Relaxed structures: P63mc GaN(10-10) on Pnnm InS(101)

4 cells of GaN(10-10) on 1 of InS(101), with [1-21-3] along [10-1]; the film is strained by +1.2% and −4.1% in the plane and +1.2% along its normal. The learned potential PET-MAD placed the film on the substrate, for up to three pairs of terminations. DFT then relaxed up to 6 Å on each side of the interface, with the rest of the substrate held and the rest of the film rigid, and the same atoms of each slab alone.

The interface (56 Ga, 32 In, 56 N and 32 S atoms), relaxed in r2SCAN+rVV10:
176
Lattice="5.9813 0 0 0 10.6999 0 0 0 53.76" pbc="T T F"
S 3.587 1.556 6.597
S 0.596 3.794 6.554
S 0.738 7.026 6.666
S 3.728 9.033 6.669
In 3.274 6.56 6.804
In 0.283 9.495 6.797
In 1.133 1.46 6.966
In 4.133 3.897 6.962
In 0.435 6.563 9.195
In 3.429 9.486 9.202
S 0.762 1.569 9.562
S 3.756 3.79 9.562
S 3.869 7.008 9.57
S 0.878 9.044 9.568
In 4.206 1.359 9.853
In 1.222 3.999 9.864
In 3.679 6.625 12.128
In 0.689 9.425 12.128
S 4.036 1.636 12.442
S 1.046 3.714 12.442
S 1.173 6.986 12.554
S 4.163 9.064 12.554
In 1.529 1.275 12.868
In 4.52 4.075 12.868
In 1.065 6.625 15.095
In 4.056 9.425 15.095
S 1.422 1.636 15.409
S 4.413 3.714 15.409
S 4.54 6.986 15.521
S 1.549 9.064 15.521
In 4.896 1.275 15.835
In 1.906 4.075 15.835
In 4.432 6.625 18.061
In 1.442 9.425 18.061
S 4.789 1.636 18.376
S 1.798 3.714 18.376
S 1.925 6.986 18.488
S 4.916 9.064 18.488
In 2.282 1.275 18.802
In 5.273 4.075 18.802
In 1.818 6.625 21.028
In 4.809 9.425 21.028
S 2.175 1.636 21.343
S 5.165 3.714 21.343
S 5.292 6.986 21.455
S 2.301 9.064 21.455
In 5.649 1.275 21.769
In 2.658 4.075 21.769
In 2.101 9.338 23.967
In 5.038 6.776 24.167
S 5.41 1.676 24.328
S 2.434 3.721 24.263
S 5.611 9.17 24.442
In 2.833 1.242 24.458
In 5.881 4.132 24.462
S 2.535 6.981 24.559
S 2.568 1.626 26.999
S 5.448 6.879 27.088
In 0.104 9.31 27.204
In 2.01 6.534 27.273
S 5.754 3.648 27.426
In 3.162 4.035 27.387
In 5.02 1.107 27.466
S 2.699 9.11 27.47
Ga 5.879 5.11 29.501
N 1.496 6.146 29.522
N 5.948 8.85 29.533
Ga 2.845 10.397 29.512
N 4.433 0.783 29.585
N 2.954 3.493 29.569
Ga 4.389 7.821 29.638
Ga 1.386 2.487 29.702
N 1.482 0.738 30.423
N 4.492 6.088 30.43
Ga 1.293 7.808 30.432
Ga 4.281 2.455 30.472
N 5.958 3.449 30.531
Ga 2.787 5.154 30.487
N 2.987 8.763 30.545
Ga 5.762 10.473 30.486
Ga 2.062 1.092 32.312
N 3.708 2.123 32.311
N 2.224 4.805 32.321
Ga 5.056 6.449 32.308
N 0.723 7.471 32.293
Ga 3.56 9.128 32.348
N 5.215 10.151 32.328
Ga 0.565 3.792 32.351
Ga 5.034 1.113 33.269
N 0.733 2.106 33.271
Ga 3.537 3.784 33.269
N 5.207 4.791 33.281
Ga 2.043 6.469 33.266
N 3.727 7.45 33.279
Ga 0.549 9.126 33.264
N 2.219 10.136 33.278
N 4.458 0.783 35.088
Ga 1.296 2.446 35.102
N 2.963 3.458 35.088
Ga 5.782 5.122 35.102
N 1.468 6.133 35.088
Ga 4.287 7.796 35.102
N 5.954 8.808 35.088
Ga 2.791 10.471 35.102
N 1.469 0.781 36.067
Ga 4.286 2.448 36.053
N 5.955 3.457 36.067
Ga 2.79 5.123 36.053
N 4.459 6.131 36.067
Ga 1.295 7.798 36.053
N 2.964 8.806 36.067
Ga 5.781 10.473 36.053
Ga 2.044 1.109 37.89
N 3.711 2.121 37.876
Ga 0.548 3.784 37.89
N 2.215 4.796 37.876
Ga 5.034 6.459 37.89
N 0.72 7.471 37.876
Ga 3.539 9.134 37.89
N 5.206 10.146 37.876
Ga 5.033 1.111 38.841
Ga 3.538 3.786 38.841
Ga 2.043 6.461 38.841
Ga 0.547 9.136 38.841
N 0.721 2.119 38.855
N 5.207 4.794 38.855
N 3.712 7.469 38.855
N 2.216 10.144 38.855
N 4.458 0.783 40.664
Ga 1.296 2.446 40.678
N 2.963 3.458 40.664
Ga 5.782 5.122 40.678
N 1.468 6.133 40.664
Ga 4.287 7.796 40.678
N 5.954 8.808 40.664
Ga 2.791 10.471 40.678
N 1.469 0.781 41.643
Ga 4.286 2.448 41.629
N 5.955 3.457 41.643
Ga 2.79 5.123 41.629
N 4.459 6.131 41.643
Ga 1.295 7.798 41.629
N 2.964 8.806 41.643
Ga 5.781 10.473 41.629
Ga 2.032 1.103 43.477
N 3.702 2.117 43.451
Ga 0.537 3.778 43.477
N 2.207 4.792 43.451
Ga 5.023 6.453 43.477
N 0.712 7.467 43.451
Ga 3.527 9.128 43.477
N 5.198 10.142 43.451
Ga 5.051 1.122 44.362
N 0.726 2.122 44.432
Ga 3.555 3.797 44.362
N 5.212 4.797 44.432
Ga 2.06 6.472 44.362
N 3.716 7.472 44.432
Ga 0.565 9.147 44.362
N 2.221 10.147 44.432
N 4.437 0.778 46.245
N 2.941 3.453 46.245
N 1.446 6.128 46.245
N 5.932 8.803 46.245
Ga 1.286 2.439 46.339
Ga 5.772 5.114 46.339
Ga 4.277 7.789 46.339
Ga 2.781 10.464 46.339
Ga 4.441 2.54 46.91
Ga 2.946 5.215 46.91
Ga 1.45 7.89 46.91
Ga 5.936 10.565 46.91
N 1.477 0.786 47.207
N 5.963 3.461 47.207
N 4.468 6.136 47.207
N 2.973 8.811 47.207

The strained slab of P63mc GaN(10-10) alone (56 Ga and 56 N atoms), relaxed in r2SCAN+rVV10:
112
Lattice="5.9813 0 0 0 10.6999 0 0 0 30.72" pbc="T T F"
N 4.425 0.794 6.521
N 2.929 3.469 6.521
N 1.434 6.144 6.521
N 5.92 8.819 6.521
Ga 1.405 2.547 6.804
Ga 5.891 5.222 6.804
Ga 4.396 7.897 6.804
Ga 2.9 10.572 6.804
Ga 4.234 2.446 7.379
Ga 2.739 5.121 7.379
Ga 1.243 7.796 7.379
Ga 5.729 10.471 7.379
N 1.403 0.787 7.479
N 5.889 3.462 7.479
N 4.394 6.137 7.479
N 2.899 8.812 7.479
N 3.674 2.131 9.296
N 2.179 4.806 9.296
N 0.683 7.481 9.296
N 5.17 10.156 9.296
Ga 2.018 1.131 9.358
Ga 0.523 3.806 9.358
Ga 5.009 6.481 9.358
Ga 3.514 9.156 9.358
Ga 4.982 1.112 10.246
Ga 3.486 3.787 10.246
Ga 1.991 6.462 10.246
Ga 0.496 9.137 10.246
N 0.671 2.127 10.276
N 5.157 4.802 10.276
N 3.662 7.477 10.276
N 2.167 10.152 10.276
N 4.417 0.794 12.084
Ga 1.255 2.458 12.098
N 2.922 3.469 12.084
Ga 5.741 5.133 12.098
N 1.427 6.144 12.084
Ga 4.245 7.807 12.098
N 5.912 8.819 12.084
Ga 2.75 10.482 12.098
Ga 4.244 2.459 13.049
Ga 2.749 5.134 13.049
Ga 1.254 7.809 13.049
Ga 5.74 10.484 13.049
N 1.427 0.792 13.063
N 5.913 3.467 13.063
N 4.418 6.142 13.063
N 2.923 8.817 13.063
Ga 2.002 1.12 14.886
N 3.67 2.132 14.872
Ga 0.507 3.795 14.886
N 2.174 4.807 14.872
Ga 4.993 6.47 14.886
N 0.679 7.482 14.872
Ga 3.498 9.145 14.886
N 5.165 10.156 14.872
Ga 4.992 1.122 15.837
Ga 3.497 3.796 15.837
Ga 2.001 6.471 15.837
Ga 0.506 9.146 15.837
N 0.68 2.13 15.851
N 5.166 4.805 15.851
N 3.67 7.48 15.851
N 2.175 10.155 15.851
N 4.417 0.794 17.66
Ga 1.255 2.458 17.674
N 2.922 3.469 17.66
Ga 5.741 5.133 17.674
N 1.427 6.144 17.66
Ga 4.245 7.807 17.674
N 5.912 8.819 17.66
Ga 2.75 10.482 17.674
N 1.427 0.792 18.639
Ga 4.244 2.459 18.625
N 5.913 3.467 18.639
Ga 2.749 5.134 18.625
N 4.418 6.142 18.639
Ga 1.254 7.809 18.625
N 2.923 8.817 18.639
Ga 5.74 10.484 18.625
N 3.661 2.128 20.446
N 2.166 4.803 20.446
N 0.67 7.478 20.446
N 5.156 10.153 20.446
Ga 1.991 1.114 20.472
Ga 0.495 3.789 20.472
Ga 4.981 6.464 20.472
Ga 3.486 9.139 20.472
Ga 5.01 1.133 21.357
N 0.684 2.133 21.428
Ga 3.514 3.808 21.357
N 5.17 4.808 21.428
Ga 2.019 6.483 21.357
N 3.675 7.483 21.428
Ga 0.524 9.158 21.357
N 2.18 10.158 21.428
N 4.396 0.789 23.241
N 2.9 3.464 23.241
N 1.405 6.139 23.241
N 5.891 8.814 23.241
Ga 1.245 2.45 23.335
Ga 5.731 5.125 23.335
Ga 4.235 7.8 23.335
Ga 2.74 10.475 23.335
Ga 4.4 2.551 23.906
Ga 2.905 5.226 23.906
Ga 1.409 7.901 23.906
Ga 5.895 10.576 23.906
N 1.436 0.797 24.203
N 5.922 3.472 24.203
N 4.427 6.147 24.203
N 2.931 8.822 24.203
